Relaxed structures from a DFT study of Cu on Ga's site at the Ga core of the 30° Shockley partial in GaAs (F-43m)

They can include metastable forms and reference structures, such as a clean host or a free molecule. Learned potentials proposed many of the starting structures, and made any amorphous part.

The defect in the dipole's cell (As288CuGa287, charge +2), relaxed in r2SCAN:
576
Lattice="21.4436 -19.6645 0.9696 20.3312 19.6645 -0.8532 0 0 16.0337" pbc="T T T"
As 12.493 9.394 -0.352
Ga 28.724 10.222 -0.288
As 17.197 6.13 -0.178
Ga 26.452 6.952 -0.181
As 19.486 9.396 -0.168
As 26.424 9.397 -0.204
Ga 14.825 10.209 -0.24
Ga 21.801 10.209 -0.158
As 14.847 12.674 -0.228
Ga 17.178 13.488 -0.153
Ga 24.111 13.479 -0.16
Ga 17.264 3.68 -0.106
Ga 24.213 3.673 -0.061
As 24.153 6.124 -0.134
Ga 19.514 6.942 -0.143
As 21.801 12.663 -0.137
As 17.235 15.947 -0.082
As 24.132 15.932 -0.094
As 21.916 2.851 -0.048
Ga 19.57 16.778 -0.049
As 12.973 -0.458 0.144
As 19.744 -0.413 0.084
As 26.73 -0.416 0.126
Ga 15.221 0.411 0.063
Ga 22.048 0.401 0.08
Ga 19.876 -2.864 0.191
Ga 29.028 0.437 0.214
Ga 12.991 -2.917 0.285
Ga 26.864 -2.871 0.294
As 29.292 -6.957 0.423
Ga 10.73 -6.301 0.461
Ga 31.615 -6.093 0.52
As 10.758 -3.894 0.469
As 31.653 -3.611 0.463
As 8.394 -7.009 0.588
Ga 6.097 -2.902 0.707
Ga 34.032 -2.819 0.781
As 6.133 -0.43 0.843
Ga 3.894 0.44 0.942
As 34.15 -0.383 1.006
As 41.189 -0.421 1.064
Ga 38.895 0.414 1.11
As 4.218 2.88 1.186
Ga 6.582 3.679 1.258
As 6.636 6.135 1.367
Ga 34.471 3.818 1.452
As 34.548 6.242 1.509
Cu 32.215 0.677 1.632
Ga 8.982 6.914 1.561
Ga 11.326 10.232 1.626
As 11.43 2.803 1.683
As 32.235 2.967 1.675
As 13.691 6.122 1.727
Ga 29.904 7.02 1.701
As 29.892 9.452 1.703
As 9.578 -0.622 1.756
Ga 13.746 3.667 1.804
As 27.62 6.152 1.816
Ga 16.017 6.94 1.809
As 15.999 9.398 1.777
As 22.959 9.392 1.844
Ga 18.323 10.211 1.832
Ga 25.266 10.208 1.809
As 25.26 12.657 1.828
As 18.439 2.856 1.925
As 25.379 2.854 1.95
Ga 20.747 3.673 1.942
Ga 27.66 3.702 1.884
As 20.681 6.124 1.872
Ga 22.99 6.94 1.867
As 18.335 12.669 1.852
Ga 20.655 13.486 1.877
As 20.703 15.942 1.946
Ga 23.021 16.773 1.937
Ga 21.045 -15.956 2.147
As 16.291 -0.414 2.122
As 23.228 -0.421 2.096
Ga 11.765 0.391 2.076
Ga 18.591 0.409 2.088
Ga 25.522 0.402 2.09
As 18.729 -16.788 2.167
As 21.107 -13.502 2.234
As 21.051 -3.682 2.205
Ga 16.417 -2.865 2.221
Ga 23.362 -2.873 2.219
As 30.261 -0.376 2.203
Ga 23.429 -12.688 2.252
Ga 16.52 -12.636 2.288
As 16.514 -10.195 2.321
As 23.449 -10.232 2.287
Ga 18.824 -9.39 2.282
Ga 25.774 -9.425 2.338
As 25.766 -6.968 2.32
As 18.797 -6.942 2.273
Ga 14.161 -6.15 2.346
Ga 21.109 -6.134 2.264
As 14.123 -3.699 2.304
As 28.06 -3.698 2.321
Ga 28.089 -6.154 2.397
Ga 9.554 -3.009 2.399
Ga 30.364 -2.807 2.377
As 30.447 -10.274 2.493
Ga 11.877 -9.423 2.459
As 11.864 -6.986 2.488
As 32.787 -6.955 2.551
Ga 7.232 -6.201 2.607
Ga 35.124 -6.161 2.735
As 7.248 -3.757 2.658
Ga 7.484 0.41 2.735
As 35.174 -3.697 2.792
Ga 37.521 -2.881 2.894
As 2.823 -0.427 2.949
Ga 0.541 0.421 2.993
Ga 35.388 0.448 2.995
As 37.681 -0.415 3.076
As 7.795 2.82 3.252
As 35.61 2.895 3.385
Ga 33.381 7.011 3.534
Ga 10.171 3.576 3.609
Ga 31.065 3.822 3.615
As 10.164 6.06 3.598
As 31.064 6.245 3.69
Ga 12.493 6.916 3.706
As 12.494 9.391 3.656
Ga 28.731 10.239 3.723
As 17.191 6.124 3.831
Ga 26.456 6.96 3.821
As 19.487 9.395 3.841
As 26.43 9.407 3.805
Ga 14.824 10.208 3.768
As 14.844 12.673 3.778
Ga 24.126 13.489 3.849
As 14.932 2.85 3.853
As 28.828 2.887 3.883
Ga 17.257 3.67 3.907
Ga 24.216 3.677 3.94
As 24.157 6.129 3.874
Ga 19.511 6.94 3.867
Ga 21.804 10.212 3.85
As 21.812 12.669 3.871
Ga 17.174 13.485 3.854
As 17.228 15.946 3.921
As 24.175 15.947 3.913
Ga 28.934 0.429 4.043
As 21.921 2.854 3.961
Ga 19.558 16.774 3.96
As 22.184 -16.784 4.143
As 19.779 -0.417 4.089
As 26.666 -0.427 4.131
Ga 15.066 0.408 4.095
Ga 22.072 0.405 4.087
Ga 24.515 -15.956 4.166
Ga 17.586 -15.948 4.183
Ga 19.958 -12.675 4.246
As 17.585 -3.686 4.223
As 24.539 -3.694 4.246
Ga 19.887 -2.868 4.2
As 12.739 -0.436 4.198
As 17.644 -13.492 4.272
As 24.584 -13.503 4.258
Ga 26.916 -12.696 4.33
As 19.97 -10.221 4.283
Ga 15.355 -9.4 4.338
Ga 22.287 -9.41 4.288
As 15.332 -6.955 4.335
As 22.27 -6.955 4.277
Ga 24.59 -6.15 4.308
Ga 17.638 -6.136 4.279
Ga 12.944 -2.883 4.297
Ga 26.856 -2.88 4.283
As 13.051 -10.225 4.427
As 26.947 -10.236 4.355
As 29.29 -6.957 4.426
As 31.631 -3.628 4.43
Ga 29.281 -9.431 4.47
Ga 10.671 -6.133 4.48
Ga 31.618 -6.112 4.523
As 10.638 -3.656 4.492
As 8.383 -6.983 4.6
Ga 6.166 -2.906 4.711
Ga 33.989 -2.886 4.787
As 6.404 -0.442 4.806
Ga 4.076 0.413 4.92
As 34.267 -0.411 5.046
As 41.13 -0.424 5.074
Ga 38.847 0.427 5.1
As 4.246 2.868 5.185
Ga 6.597 3.668 5.252
Ga 34.537 3.779 5.426
As 6.645 6.129 5.363
Ga 32.185 0.665 5.502
As 34.536 6.212 5.515
As 32.215 3.048 5.643
Ga 8.986 6.913 5.562
Ga 11.327 10.229 5.634
As 11.389 2.78 5.715
As 13.679 6.106 5.74
Ga 29.899 7.016 5.702
As 29.892 9.449 5.713
Ga 13.727 3.643 5.822
As 27.617 6.153 5.824
Ga 16.009 6.931 5.818
As 15.996 9.391 5.785
Ga 18.321 10.208 5.839
Ga 25.264 10.203 5.818
As 25.255 12.65 5.843
As 18.443 2.856 5.931
Ga 20.75 3.673 5.949
Ga 27.655 3.705 5.865
As 20.682 6.124 5.88
Ga 22.99 6.939 5.874
As 22.958 9.389 5.853
As 18.335 12.668 5.858
Ga 20.657 13.487 5.881
As 20.707 15.945 5.946
Ga 23.026 16.78 5.933
As 25.377 2.856 5.957
As 16.311 -0.421 6.072
As 23.22 -0.422 6.121
As 30.137 -0.413 6.121
Ga 18.603 0.408 6.063
Ga 25.511 0.407 6.109
As 18.718 -16.782 6.17
Ga 21.039 -15.951 6.154
As 21.104 -13.498 6.241
As 21.05 -3.685 6.22
Ga 16.417 -2.871 6.215
Ga 23.361 -2.874 6.23
Ga 16.514 -12.653 6.292
Ga 23.426 -12.679 6.261
As 16.508 -10.208 6.334
As 23.451 -10.224 6.296
Ga 18.819 -9.398 6.293
Ga 25.777 -9.419 6.348
As 25.773 -6.959 6.328
As 18.793 -6.947 6.287
Ga 14.165 -6.155 6.34
Ga 21.106 -6.138 6.276
As 14.123 -3.705 6.283
As 28.068 -3.684 6.325
Ga 11.632 0.381 6.272
Ga 11.876 -9.429 6.429
As 11.866 -6.993 6.429
Ga 28.1 -6.151 6.403
Ga 30.401 -2.872 6.38
As 30.449 -10.275 6.499
As 32.788 -6.958 6.559
Ga 7.226 -6.212 6.631
Ga 9.524 -3.008 6.618
Ga 35.126 -6.168 6.742
As 7.225 -3.774 6.706
As 35.172 -3.698 6.801
Ga 37.525 -2.893 6.901
As 2.843 -0.417 6.892
Ga 7.35 0.43 6.933
Ga 0.549 0.422 6.953
As 37.699 -0.425 7.097
Ga 35.439 0.473 7.098
As 9.518 -0.616 7.248
As 7.76 2.847 7.28
As 35.617 2.911 7.412
Ga 33.383 7.022 7.541
Ga 10.15 3.594 7.631
As 10.156 6.072 7.609
Ga 31.043 3.798 7.684
As 31.073 6.225 7.688
Ga 12.49 6.919 7.715
As 12.494 9.393 7.664
Ga 28.724 10.22 7.734
As 17.197 6.129 7.838
Ga 26.45 6.951 7.832
As 19.486 9.395 7.848
As 26.424 9.396 7.815
Ga 14.826 10.208 7.775
As 14.848 12.675 7.786
As 14.953 2.848 7.861
As 28.806 2.897 7.892
Ga 17.265 3.679 7.911
As 24.152 6.125 7.884
Ga 19.515 6.941 7.874
Ga 21.801 10.208 7.858
As 21.801 12.663 7.879
Ga 17.18 13.486 7.862
Ga 24.111 13.478 7.857
As 17.236 15.948 7.931
As 24.134 15.931 7.922
As 21.916 2.851 7.971
Ga 24.213 3.675 7.951
Ga 19.572 16.779 7.966
As 22.187 -16.785 8.142
As 19.742 -0.415 8.105
As 26.705 -0.426 8.13
Ga 15.221 0.411 8.081
Ga 22.045 0.401 8.103
Ga 28.97 0.465 8.101
Ga 24.521 -15.959 8.164
Ga 17.604 -15.942 8.196
As 17.57 -3.682 8.233
Ga 19.875 -2.865 8.21
As 12.973 -0.459 8.162
As 17.645 -13.49 8.282
As 24.586 -13.505 8.258
Ga 19.961 -12.674 8.255
Ga 26.922 -12.706 8.332
As 19.973 -10.22 8.292
Ga 15.345 -9.398 8.347
Ga 22.291 -9.408 8.298
As 15.318 -6.951 8.345
As 22.276 -6.953 8.286
Ga 17.626 -6.133 8.289
Ga 24.597 -6.146 8.317
As 24.549 -3.689 8.254
Ga 12.99 -2.918 8.303
Ga 26.869 -2.882 8.299
As 13.032 -10.202 8.433
As 26.949 -10.242 8.362
As 29.29 -6.96 8.436
Ga 29.282 -9.436 8.478
Ga 10.73 -6.302 8.48
Ga 31.62 -6.124 8.533
As 10.758 -3.895 8.488
As 31.636 -3.632 8.455
As 8.393 -7.011 8.61
Ga 6.097 -2.901 8.724
Ga 33.997 -2.9 8.806
As 6.134 -0.429 8.858
Ga 3.896 0.441 8.955
As 34.259 -0.421 9.084
As 41.176 -0.419 9.077
Ga 38.882 0.425 9.119
As 4.219 2.881 9.202
Ga 6.582 3.679 9.274
As 6.636 6.135 9.383
Ga 34.544 3.795 9.455
As 34.538 6.221 9.523
Ga 32.209 0.666 9.635
Ga 8.982 6.913 9.578
Ga 11.327 10.226 9.645
As 11.43 2.803 9.7
As 32.227 3.048 9.692
As 13.691 6.122 9.745
Ga 29.908 6.996 9.718
As 29.896 9.433 9.721
As 9.578 -0.622 9.773
Ga 13.746 3.667 9.822
As 27.619 6.15 9.834
Ga 16.017 6.939 9.824
As 16 9.396 9.792
Ga 18.323 10.21 9.847
Ga 25.265 10.206 9.827
As 25.259 12.656 9.845
As 18.439 2.855 9.942
Ga 27.652 3.706 9.903
As 20.68 6.124 9.89
Ga 22.988 6.94 9.886
As 22.958 9.391 9.861
As 18.337 12.667 9.867
Ga 20.657 13.486 9.892
As 25.378 2.854 9.967
Ga 20.748 3.673 9.961
As 20.705 15.942 9.96
Ga 23.023 16.774 9.952
As 16.29 -0.416 10.141
As 23.238 -0.422 10.117
Ga 11.765 0.391 10.093
Ga 18.589 0.408 10.108
Ga 25.534 0.406 10.116
As 18.726 -16.782 10.183
Ga 21.048 -15.953 10.162
As 21.107 -13.499 10.25
As 21.054 -3.683 10.223
Ga 16.416 -2.867 10.238
Ga 23.366 -2.874 10.238
As 30.147 -0.413 10.165
Ga 23.431 -12.685 10.268
Ga 16.52 -12.65 10.303
As 16.509 -10.206 10.338
As 23.453 -10.227 10.304
Ga 18.821 -9.396 10.299
As 25.774 -6.959 10.338
As 18.796 -6.947 10.289
Ga 21.109 -6.136 10.281
As 14.121 -3.703 10.322
As 28.069 -3.686 10.342
Ga 25.779 -9.42 10.355
Ga 14.16 -6.154 10.363
Ga 28.102 -6.154 10.417
Ga 9.554 -3.009 10.417
Ga 30.403 -2.882 10.409
As 30.447 -10.275 10.511
Ga 11.878 -9.433 10.475
As 11.863 -6.994 10.505
As 32.789 -6.959 10.572
Ga 7.23 -6.198 10.624
As 7.247 -3.756 10.675
Ga 35.128 -6.172 10.753
As 35.176 -3.701 10.819
Ga 7.484 0.41 10.751
Ga 37.528 -2.892 10.911
As 2.825 -0.427 10.961
Ga 0.545 0.424 11.002
As 37.704 -0.422 11.103
Ga 35.443 0.482 11.143
As 7.795 2.821 11.269
As 35.619 2.921 11.436
Ga 10.171 3.576 11.626
As 10.164 6.06 11.615
Ga 33.392 6.996 11.565
Ga 31.046 3.791 11.744
As 31.075 6.218 11.708
Ga 12.493 6.916 11.723
As 12.494 9.391 11.675
Ga 28.731 10.235 11.736
As 17.191 6.124 11.848
Ga 26.455 6.956 11.846
As 26.43 9.404 11.822
Ga 14.826 10.203 11.783
As 14.848 12.667 11.795
As 14.932 2.85 11.87
As 28.808 2.89 11.918
Ga 17.256 3.67 11.923
As 24.157 6.127 11.891
Ga 19.51 6.94 11.884
As 19.486 9.395 11.858
Ga 21.803 10.212 11.867
As 21.811 12.669 11.888
Ga 17.177 13.482 11.87
Ga 24.125 13.49 11.865
As 17.233 15.941 11.939
As 24.174 15.947 11.93
As 21.924 2.853 11.978
Ga 24.219 3.677 11.966
Ga 19.562 16.772 11.974
As 19.783 -0.417 12.106
As 26.703 -0.427 12.149
Ga 15.064 0.407 12.112
Ga 22.078 0.404 12.107
As 22.184 -16.783 12.159
Ga 24.516 -15.955 12.181
Ga 17.608 -15.938 12.21
As 17.585 -3.688 12.239
Ga 19.887 -2.868 12.217
As 12.738 -0.437 12.215
Ga 28.97 0.459 12.157
As 17.646 -13.486 12.294
As 24.584 -13.501 12.275
Ga 19.962 -12.672 12.264
Ga 26.917 -12.695 12.346
As 19.972 -10.218 12.3
Ga 22.29 -9.407 12.305
As 22.274 -6.952 12.294
Ga 17.637 -6.139 12.296
Ga 24.595 -6.146 12.327
As 24.548 -3.689 12.264
Ga 12.943 -2.884 12.313
Ga 26.87 -2.882 12.319
As 13.051 -10.237 12.443
As 26.948 -10.234 12.373
Ga 15.354 -9.406 12.357
As 15.331 -6.96 12.351
As 29.292 -6.955 12.448
Ga 29.282 -9.431 12.488
Ga 10.67 -6.135 12.495
Ga 31.622 -6.118 12.547
As 10.637 -3.658 12.508
As 31.641 -3.627 12.476
As 8.382 -6.986 12.614
Ga 6.164 -2.904 12.727
Ga 34.007 -2.887 12.826
As 6.403 -0.441 12.822
Ga 4.075 0.414 12.935
As 34.28 -0.417 13.124
As 41.149 -0.426 13.084
Ga 38.876 0.431 13.13
As 4.245 2.869 13.201
Ga 6.596 3.669 13.269
As 6.645 6.129 13.38
Ga 34.545 3.786 13.499
As 34.54 6.217 13.552
Ga 8.986 6.914 13.579
As 11.389 2.78 13.732
As 32.229 3.054 13.743
Ga 29.901 7.012 13.727
As 29.892 9.445 13.72
Ga 11.326 10.233 13.653
Ga 32.241 0.665 13.771
Ga 13.727 3.643 13.839
As 13.679 6.106 13.758
As 27.619 6.147 13.844
Ga 16.009 6.931 13.835
As 15.995 9.391 13.802
Ga 25.264 10.204 13.834
As 18.443 2.856 13.947
Ga 27.66 3.698 13.937
As 20.681 6.124 13.896
Ga 22.99 6.939 13.893
As 22.957 9.39 13.869
Ga 18.32 10.208 13.856
As 18.335 12.668 13.876
As 25.254 12.651 13.858
Ga 20.656 13.487 13.898
Ga 23.025 16.78 13.949
As 25.381 2.853 13.979
Ga 20.75 3.673 13.966
As 20.706 15.945 13.964
As 16.311 -0.421 14.087
As 23.238 -0.42 14.134
Ga 18.603 0.408 14.078
Ga 25.537 0.404 14.144
As 18.722 -16.778 14.198
Ga 21.042 -15.949 14.173
As 21.052 -3.683 14.235
Ga 16.417 -2.871 14.231
Ga 23.363 -2.872 14.249
As 30.15 -0.408 14.202
As 21.106 -13.496 14.26
Ga 23.428 -12.677 14.278
Ga 16.518 -12.649 14.32
As 23.452 -10.222 14.313
Ga 18.821 -9.396 14.312
As 25.774 -6.957 14.347
As 18.795 -6.946 14.303
Ga 21.108 -6.136 14.292
As 14.124 -3.705 14.298
Ga 11.631 0.381 14.289
As 16.509 -10.205 14.354
Ga 11.876 -9.43 14.445
Ga 25.779 -9.417 14.366
As 11.866 -6.994 14.443
Ga 14.165 -6.155 14.355
Ga 28.101 -6.147 14.429
As 28.074 -3.681 14.357
Ga 30.412 -2.874 14.438
As 30.449 -10.275 14.517
As 32.787 -6.954 14.585
Ga 7.226 -6.212 14.645
Ga 9.523 -3.008 14.634
As 7.224 -3.773 14.721
Ga 35.129 -6.171 14.758
As 35.182 -3.712 14.827
Ga 37.53 -2.893 14.919
As 2.848 -0.417 14.909
Ga 0.555 0.422 14.973
Ga 7.348 0.43 14.95
As 37.741 -0.43 15.108
Ga 35.481 0.44 15.207
As 9.516 -0.616 15.264
As 7.758 2.848 15.296
As 35.621 2.901 15.469
Ga 10.15 3.594 15.648
As 10.155 6.072 15.626
Ga 33.376 7.036 15.576
As 31.066 6.247 15.709
Ga 12.489 6.92 15.732
Ga 31.067 3.824 15.81
As 14.953 2.848 15.877
As 28.831 2.879 15.929
As 22.188 -16.785 16.16
Ga 24.521 -15.959 16.181
Ga 17.591 -15.941 16.225
As 17.571 -3.679 16.249
As 17.65 -13.488 16.306
As 24.586 -13.505 16.275
Ga 19.962 -12.672 16.274
Ga 26.922 -12.706 16.349
As 19.975 -10.219 16.31
Ga 22.291 -9.407 16.315
As 22.276 -6.953 16.302
Ga 17.628 -6.13 16.305
Ga 24.595 -6.145 16.335
As 24.547 -3.688 16.27
As 26.95 -10.242 16.38
Ga 15.346 -9.392 16.366
As 15.319 -6.945 16.362
As 13.032 -10.189 16.45
Ga 29.282 -9.432 16.495
